Relaxed point defects in Si (Fd-3m)

Each is one defect in a periodic cell, named by the atoms that it adds and removes. Nearby atoms may have rearranged, and its site needn't be the most stable one. Unless it was free, the lattice is the bulk crystal's, which may come from another functional.

Cr in place of one Si atom (CrSi53, charge -1, atomic moments summing to 2.7 μB), relaxed in HSE06:
54
Lattice="8.1664 -8.1664 0 8.1664 0 8.1664 0 -8.1664 8.1664" pbc="T T T"
Si 7.468 -6.121 2.035
Si 4.765 -3.401 2.027
Si 2.044 -0.695 2.033
Si 8.855 -10.206 3.391
Si 6.125 -7.476 3.392
Si 3.406 -4.759 3.411
Si 7.487 -8.845 4.741
Si 10.207 -6.127 4.742
Si 4.77 -6.136 4.752
Si 2.029 -3.396 4.754
Si 7.501 -3.404 4.759
Si 4.762 -0.666 4.757
Si 8.883 -12.924 6.134
Si 6.131 -10.202 6.122
Si 11.572 -10.211 6.119
Si 8.846 -7.486 6.117
Si 3.412 -7.448 6.133
Si 6.121 -4.761 6.119
Si 7.496 -11.568 7.471
Si 4.764 -8.838 7.471
Si 10.209 -8.847 7.475
Si 7.486 -6.123 7.476
Si 12.929 -6.13 7.473
Si 2.141 -6.03 7.477
Si 4.764 -3.403 7.482
Si 10.203 -3.405 7.473
Si 7.405 -0.758 7.515
Cr 8.857 -15.637 8.757
Si 6.126 -12.931 8.832
Si 11.608 -12.893 8.844
Si 3.401 -10.206 8.833
Si 14.25 -10.247 8.849
Si 8.847 -10.205 8.851
Si 6.127 -7.486 8.85
Si 11.567 -7.486 8.851
Si 8.846 -4.765 8.852
Si 10.214 -11.567 10.203
Si 12.927 -8.852 10.206
Si 7.489 -8.844 10.213
Si 4.766 -6.12 10.204
Si 10.208 -6.125 10.212
Si 7.479 -3.405 10.206
Si 11.564 -15.662 11.554
Si 8.84 -12.936 11.555
Si 14.301 -12.943 11.583
Si 6.123 -10.21 11.578
Si 11.556 -10.198 11.583
Si 8.848 -7.485 11.59
Si 12.932 -11.568 12.924
Si 10.207 -8.838 12.96
Si 7.493 -6.128 12.96
Si 14.292 -15.68 14.31
Si 11.564 -12.936 14.285
Si 8.821 -10.204 14.312

Cr in place of one Si atom (CrSi53, charge -2, atomic moments summing to 3.1 μB), relaxed in HSE06:
54
Lattice="8.1664 -8.1664 0 8.1664 0 8.1664 0 -8.1664 8.1664" pbc="T T T"
Si 4.763 -3.403 2.012
Si 7.509 -6.142 2.095
Si 2.028 -0.652 2.095
Si 8.87 -10.202 3.416
Si 6.127 -7.464 3.416
Si 3.408 -4.758 3.412
Si 7.485 -8.846 4.755
Si 4.759 -6.139 4.763
Si 10.215 -6.118 4.76
Si 2.026 -3.407 4.763
Si 7.5 -3.401 4.759
Si 4.767 -0.666 4.759
Si 8.883 -12.936 6.122
Si 6.125 -10.207 6.134
Si 11.58 -10.22 6.123
Si 3.399 -7.451 6.12
Si 8.849 -7.484 6.126
Si 6.112 -4.753 6.124
Si 7.445 -0.716 7.428
Si 7.493 -11.588 7.476
Si 10.215 -8.851 7.479
Si 4.746 -8.839 7.475
Si 2.068 -6.103 7.451
Si 7.481 -6.118 7.478
Si 12.952 -6.129 7.476
Si 4.761 -3.405 7.509
Si 10.203 -3.38 7.477
Cr 8.83 -15.668 8.818
Si 11.56 -12.941 8.803
Si 8.85 -10.218 8.849
Si 14.297 -10.2 8.802
Si 6.115 -7.483 8.849
Si 11.58 -7.486 8.849
Si 8.845 -4.752 8.849
Si 6.156 -12.96 8.87
Si 3.374 -10.175 8.87
Si 10.214 -11.594 10.198
Si 7.483 -8.85 10.202
Si 12.962 -8.844 10.196
Si 4.74 -6.12 10.198
Si 10.212 -6.119 10.202
Si 7.488 -3.368 10.196
Si 11.571 -15.665 11.585
Si 8.834 -12.931 11.583
Si 14.3 -12.93 11.551
Si 6.119 -10.214 11.575
Si 11.569 -10.2 11.552
Si 8.847 -7.485 11.572
Si 12.934 -11.566 12.914
Si 10.213 -8.847 12.932
Si 7.486 -6.118 12.932
Si 14.29 -15.681 14.277
Si 11.575 -12.923 14.302
Si 8.817 -10.207 14.279

Cr in place of one Si atom (CrSi53, charge +2, atomic moments summing to 2.5 μB), relaxed in HSE06:
54
Lattice="8.1664 -8.1664 0 8.1664 0 8.1664 0 -8.1664 8.1664" pbc="T T T"
Si 4.765 -3.401 2.067
Si 7.312 -5.943 2.161
Si 2.221 -0.857 2.161
Si 8.826 -10.244 3.407
Si 6.087 -7.5 3.407
Si 3.394 -4.772 3.401
Si 10.203 -6.133 4.75
Si 7.494 -8.835 4.751
Si 4.741 -6.126 4.791
Si 2.039 -3.423 4.791
Si 7.488 -3.383 4.788
Si 4.785 -0.678 4.788
Si 8.84 -12.956 6.129
Si 6.129 -10.201 6.085
Si 11.574 -10.212 6.113
Si 3.375 -7.488 6.131
Si 8.848 -7.484 6.108
Si 6.119 -4.758 6.113
Si 7.497 -11.544 7.456
Si 4.786 -8.833 7.457
Si 10.212 -8.845 7.478
Si 2.011 -6.152 7.501
Si 7.487 -6.121 7.478
Si 12.911 -6.132 7.457
Si 4.762 -3.403 7.494
Si 10.202 -3.425 7.457
Si 7.505 -0.665 7.482
Si 6.09 -12.89 8.763
Si 11.556 -12.943 8.796
Si 3.442 -10.243 8.762
Si 8.849 -10.201 8.825
Si 14.301 -10.198 8.799
Si 6.131 -7.485 8.826
Si 11.567 -7.483 8.827
Si 8.848 -4.766 8.827
Cr 8.834 -15.665 9.109
Si 10.222 -11.566 10.182
Si 12.933 -8.852 10.185
Si 7.49 -8.843 10.207
Si 4.764 -6.114 10.182
Si 10.208 -6.124 10.207
Si 7.477 -3.401 10.185
Si 14.295 -12.933 11.538
Si 11.568 -10.201 11.538
Si 11.608 -15.632 11.571
Si 8.874 -12.892 11.571
Si 6.136 -10.197 11.567
Si 8.848 -7.484 11.554
Si 12.933 -11.567 12.906
Si 10.214 -8.846 12.922
Si 7.484 -6.12 12.922
Si 14.315 -15.643 14.293
Si 11.567 -12.933 14.251
Si 8.861 -10.186 14.291
